Relaxed surfaces of BeNiF6 (R-3)

Miller indices refer to the conventional cell with roughly a = 4.5 Å, c = 12.3 Å. A slab's termination, or an adsorbate's site, needn't be the most stable one. Unless it was free, the lattice is the bulk crystal's, which may come from another functional.

A (01-12) slab (8 Be, 48 F and 8 Ni atoms), relaxed in r2SCAN+rVV10 with the first 28 atoms held:
64
Lattice="4.5354 0 0 0 9.6334 0 0 0 27.2046" pbc="T T F"
F 0.821 2.018 11.509
F 1.427 4.462 11.518
F 0.821 6.835 11.509
F 1.427 9.278 11.518
Be 0 0.546 11.954
Ni 2.268 2.955 11.954
Be 0 5.363 11.954
Ni 2.268 7.771 11.954
F 3.109 1.448 12.39
F 3.715 3.891 12.399
F 3.109 6.264 12.39
F 3.715 8.708 12.399
F 0.606 0.675 13.583
F 1.662 3.099 13.621
F 0.606 5.491 13.583
F 1.662 7.916 13.621
F 3.695 2.326 14.815
F 3.089 4.7 14.806
F 3.695 7.143 14.815
F 3.089 9.516 14.806
Ni 0 0.819 15.251
Be 2.268 3.228 15.251
Ni 0 5.636 15.251
Be 2.268 8.044 15.251
F 1.447 1.756 15.696
F 0.841 4.129 15.687
F 1.447 6.572 15.696
F 0.841 8.946 15.687
F 0.814 0.112 6.862
F 0.273 4.823 7.005
F 3.908 1.694 7.978
F 3.349 8.93 8.061
F 2.824 3.949 8.159
F 3.364 6.508 8.15
Ni 0.24 0.295 8.467
Ni 4.285 5.014 8.628
F 1.649 1.331 8.832
Be 2.592 7.778 8.808
Be 2.018 2.895 8.946
F 1.131 8.363 8.892
F 1.156 5.92 9.001
F 0.601 3.529 9.143
F 4.118 0.436 10.216
F 2.856 2.808 10.293
F 2.98 7.63 10.319
F 3.809 5.221 10.372
F 2.994 3.369 16.833
F 3.823 0.961 16.886
F 3.947 5.782 16.911
F 2.685 8.155 16.988
F 1.666 5.061 18.061
F 1.112 2.67 18.203
F 1.136 0.228 18.313
Be 0.25 5.696 18.258
Be 4.211 0.812 18.396
F 0.619 7.26 18.373
Ni 2.518 3.576 18.577
Ni 2.027 8.296 18.738
F 3.979 4.642 19.046
F 3.439 2.083 19.054
F 3.454 9.294 19.144
F 2.895 6.897 19.226
F 1.995 3.768 20.2
F 1.454 8.479 20.343

A (01-12) slab (12 Be, 72 F and 12 Ni atoms), relaxed in r2SCAN+rVV10 with the first 28 atoms held:
96
Lattice="4.5354 0 0 0 9.6334 0 0 0 33.7979" pbc="T T F"
F 3.695 2.326 14.815
F 3.089 4.7 14.806
F 3.695 7.143 14.815
F 3.089 9.516 14.806
Ni 0 0.819 15.251
Be 2.268 3.228 15.251
Ni 0 5.636 15.251
Be 2.268 8.044 15.251
F 1.447 1.756 15.696
F 0.841 4.129 15.687
F 1.447 6.572 15.696
F 0.841 8.946 15.687
F 3.929 0.964 16.918
F 2.874 3.356 16.88
F 3.929 5.781 16.918
F 2.874 8.173 16.88
F 1.427 0.191 18.111
F 0.821 2.565 18.102
F 1.427 5.008 18.111
F 0.821 7.381 18.102
Be 0 1.093 18.547
Ni 2.268 3.501 18.547
Be 0 5.909 18.547
Ni 2.268 8.318 18.547
F 3.109 1.994 18.983
F 3.715 4.437 18.992
F 3.109 6.811 18.983
F 3.715 9.254 18.992
F 0.893 0.061 6.78
F 0.217 4.755 7.001
F 3.954 1.641 7.851
F 3.419 8.871 7.973
F 2.766 3.898 8.148
F 3.303 6.45 8.119
Ni 0.291 0.261 8.367
Ni 4.223 4.966 8.617
F 1.678 1.32 8.758
Be 2.647 7.765 8.786
F 1.191 8.345 8.838
Be 1.96 2.882 8.969
F 1.084 5.881 8.98
F 0.533 3.485 9.153
F 4.116 0.427 10.11
F 2.797 2.808 10.305
F 3.034 7.629 10.29
F 3.739 5.202 10.37
F 0.876 6.828 11.441
F 1.454 9.267 11.431
F 0.787 1.999 11.481
F 1.349 4.443 11.526
Be 4.52 0.493 11.694
Be 4.441 5.307 11.881
Ni 2.294 7.78 11.932
Ni 2.217 2.938 11.985
F 3.082 1.438 12.34
F 3.733 8.763 12.347
F 3.656 3.872 12.438
F 3.135 6.301 12.431
F 0.602 0.678 13.6
F 1.621 3.077 13.634
F 0.59 5.491 13.581
F 1.65 7.932 13.567
F 0.646 1.243 20.163
F 1.665 3.642 20.198
F 0.618 6.022 20.231
F 1.678 8.463 20.217
F 3.147 0.448 21.36
F 3.668 7.653 21.367
F 3.721 2.882 21.458
F 3.07 5.19 21.451
Ni 0.051 1.382 21.813
Ni 4.509 6.174 21.866
Be 2.362 8.646 21.917
Be 2.283 3.828 22.104
F 1.481 2.322 22.317
F 0.919 9.51 22.272
F 0.814 4.686 22.367
F 1.391 7.126 22.357
F 3.064 8.752 23.428
F 4.006 1.512 23.493
F 3.769 6.325 23.508
F 2.687 3.893 23.688
F 1.735 0.835 24.645
Be 0.307 1.438 24.829
F 1.184 8.072 24.817
F 0.589 3.001 25.04
F 1.077 5.609 24.96
Be 4.156 6.189 25.012
Ni 2.58 8.987 25.181
Ni 1.976 4.059 25.431
F 4.037 0.422 25.65
F 3.5 7.504 25.679
F 3.384 5.083 25.825
F 2.85 2.68 25.947
F 2.051 9.198 26.797
F 1.375 4.259 27.018
